Relaxed structures from a DFT study of Ru on Ag's site in Ag (Fm-3m)

They can include metastable forms and reference structures, such as a clean host or a free molecule. Learned potentials proposed many of the starting structures, and made any amorphous part.

A periodic cell (Ag215Ru, net moment 1.8 μB), relaxed in r2SCAN:
216
Lattice="0 12.314 12.314 12.314 0 12.314 12.314 12.314 0" pbc="T T T"
Ru 0 0 0
Ag 2.036 2.036 0
Ag 4.098 4.098 0
Ag 6.157 6.157 0
Ag 8.216 8.216 0
Ag 10.278 10.278 0
Ag 2.036 0 2.036
Ag 0 2.036 2.036
Ag 12.314 10.278 2.036
Ag 10.278 12.314 2.036
Ag 4.103 2.05 2.05
Ag 2.05 4.103 2.05
Ag 6.156 4.104 2.051
Ag 4.104 6.156 2.051
Ag 8.21 6.158 2.051
Ag 6.158 8.21 2.051
Ag 10.264 8.211 2.05
Ag 8.211 10.264 2.05
Ag 4.098 0 4.098
Ag 2.05 2.05 4.103
Ag 6.156 2.051 4.104
Ag 0 4.098 4.098
Ag 4.103 4.103 4.103
Ag 8.209 4.104 4.104
Ag 2.051 6.156 4.104
Ag 6.157 6.157 4.104
Ag 10.263 6.158 4.104
Ag 4.104 8.209 4.104
Ag 8.211 8.211 4.103
Ag 12.314 8.216 4.098
Ag 6.158 10.263 4.104
Ag 10.264 10.264 4.103
Ag 14.364 10.264 4.103
Ag 8.216 12.314 4.098
Ag 12.314 12.314 4.108
Ag 10.264 14.364 4.103
Ag 6.157 0 6.157
Ag 4.104 2.051 6.156
Ag 8.21 2.051 6.158
Ag 2.051 4.104 6.156
Ag 6.157 4.104 6.157
Ag 10.263 4.104 6.158
Ag 0 6.157 6.157
Ag 4.104 6.157 6.157
Ag 8.21 6.157 6.157
Ag 12.314 6.157 6.157
Ag 2.051 8.21 6.158
Ag 6.157 8.21 6.157
Ag 10.263 8.21 6.156
Ag 14.365 8.21 6.156
Ag 4.104 10.263 6.158
Ag 8.21 10.263 6.156
Ag 12.314 10.262 6.157
Ag 16.418 10.263 6.156
Ag 6.157 12.314 6.157
Ag 10.262 12.314 6.157
Ag 14.366 12.314 6.157
Ag 8.21 14.365 6.156
Ag 12.314 14.366 6.157
Ag 10.263 16.418 6.156
Ag 8.216 0 8.216
Ag 6.158 2.051 8.21
Ag 10.264 2.05 8.211
Ag 4.104 4.104 8.209
Ag 8.211 4.103 8.211
Ag 12.314 4.098 8.216
Ag 2.051 6.158 8.21
Ag 6.157 6.157 8.21
Ag 10.263 6.156 8.21
Ag 14.365 6.156 8.21
Ag 0 8.216 8.216
Ag 4.103 8.211 8.211
Ag 8.209 8.209 8.209
Ag 12.314 8.209 8.209
Ag 16.418 8.209 8.209
Ag 2.05 10.264 8.211
Ag 6.156 10.263 8.21
Ag 10.262 10.262 8.21
Ag 14.366 10.262 8.21
Ag 18.472 10.263 8.21
Ag 4.098 12.314 8.216
Ag 8.209 12.314 8.209
Ag 12.314 12.314 8.209
Ag 16.419 12.314 8.209
Ag 6.156 14.365 8.21
Ag 10.262 14.366 8.21
Ag 14.366 14.366 8.21
Ag 8.209 16.418 8.209
Ag 12.314 16.419 8.209
Ag 10.263 18.472 8.21
Ag 10.278 0 10.278
Ag 12.314 2.036 10.278
Ag 8.211 2.05 10.264
Ag 6.158 4.104 10.263
Ag 10.264 4.103 10.264
Ag 14.364 4.103 10.264
Ag 4.104 6.158 10.263
Ag 8.21 6.156 10.263
Ag 12.314 6.157 10.262
Ag 16.418 6.156 10.263
Ag 2.05 8.211 10.264
Ag 6.156 8.21 10.263
Ag 10.262 8.21 10.262
Ag 14.366 8.21 10.262
Ag 18.472 8.21 10.263
Ag 0 10.278 10.278
Ag 4.103 10.264 10.264
Ag 8.21 10.262 10.262
Ag 12.314 10.262 10.262
Ag 16.418 10.262 10.262
Ag 20.525 10.264 10.264
Ag 2.036 12.314 10.278
Ag 6.157 12.314 10.262
Ag 10.262 12.314 10.262
Ag 14.366 12.314 10.262
Ag 18.471 12.314 10.262
Ag 4.103 14.364 10.264
Ag 8.21 14.366 10.262
Ag 12.314 14.366 10.262
Ag 16.418 14.366 10.262
Ag 6.156 16.418 10.263
Ag 10.262 16.418 10.262
Ag 14.366 16.418 10.262
Ag 8.21 18.472 10.263
Ag 12.314 18.471 10.262
Ag 10.264 20.525 10.264
Ag 10.278 2.036 12.314
Ag 8.216 4.098 12.314
Ag 12.314 4.108 12.314
Ag 6.157 6.157 12.314
Ag 10.262 6.157 12.314
Ag 14.366 6.157 12.314
Ag 4.098 8.216 12.314
Ag 8.209 8.209 12.314
Ag 12.314 8.209 12.314
Ag 16.419 8.209 12.314
Ag 2.036 10.278 12.314
Ag 6.157 10.262 12.314
Ag 10.262 10.262 12.314
Ag 14.366 10.262 12.314
Ag 18.471 10.262 12.314
Ag 4.108 12.314 12.314
Ag 8.209 12.314 12.314
Ag 12.314 12.314 12.314
Ag 16.419 12.314 12.314
Ag 20.52 12.314 12.314
Ag 6.157 14.366 12.314
Ag 10.262 14.366 12.314
Ag 14.366 14.366 12.314
Ag 18.471 14.366 12.314
Ag 8.209 16.419 12.314
Ag 12.314 16.419 12.314
Ag 16.419 16.419 12.314
Ag 10.262 18.471 12.314
Ag 14.366 18.471 12.314
Ag 12.314 20.52 12.314
Ag 10.264 4.103 14.364
Ag 8.21 6.156 14.365
Ag 12.314 6.157 14.366
Ag 6.156 8.21 14.365
Ag 10.262 8.21 14.366
Ag 14.366 8.21 14.366
Ag 4.103 10.264 14.364
Ag 8.21 10.262 14.366
Ag 12.314 10.262 14.366
Ag 16.418 10.262 14.366
Ag 6.157 12.314 14.366
Ag 10.262 12.314 14.366
Ag 14.366 12.314 14.366
Ag 18.471 12.314 14.366
Ag 8.21 14.366 14.366
Ag 12.314 14.366 14.366
Ag 16.418 14.366 14.366
Ag 20.525 14.364 14.364
Ag 10.262 16.418 14.366
Ag 14.366 16.418 14.366
Ag 18.472 16.418 14.365
Ag 12.314 18.471 14.366
Ag 16.418 18.472 14.365
Ag 14.364 20.525 14.364
Ag 10.263 6.156 16.418
Ag 8.209 8.209 16.418
Ag 12.314 8.209 16.419
Ag 6.156 10.263 16.418
Ag 10.262 10.262 16.418
Ag 14.366 10.262 16.418
Ag 8.209 12.314 16.419
Ag 12.314 12.314 16.419
Ag 16.419 12.314 16.419
Ag 10.262 14.366 16.418
Ag 14.366 14.366 16.418
Ag 18.472 14.365 16.418
Ag 12.314 16.419 16.419
Ag 16.418 16.418 16.418
Ag 20.525 16.417 16.417
Ag 14.365 18.472 16.418
Ag 18.471 18.471 16.418
Ag 16.417 20.525 16.417
Ag 10.263 8.21 18.472
Ag 8.21 10.263 18.472
Ag 12.314 10.262 18.471
Ag 10.262 12.314 18.471
Ag 14.366 12.314 18.471
Ag 12.314 14.366 18.471
Ag 16.418 14.365 18.472
Ag 14.365 16.418 18.472
Ag 18.471 16.418 18.471
Ag 16.418 18.471 18.471
Ag 20.524 18.471 18.471
Ag 18.471 20.524 18.471
Ag 10.264 10.264 20.525
Ag 12.314 12.314 20.52
Ag 14.364 14.364 20.525
Ag 16.417 16.417 20.525
Ag 18.471 18.471 20.524
Ag 20.525 20.525 20.525
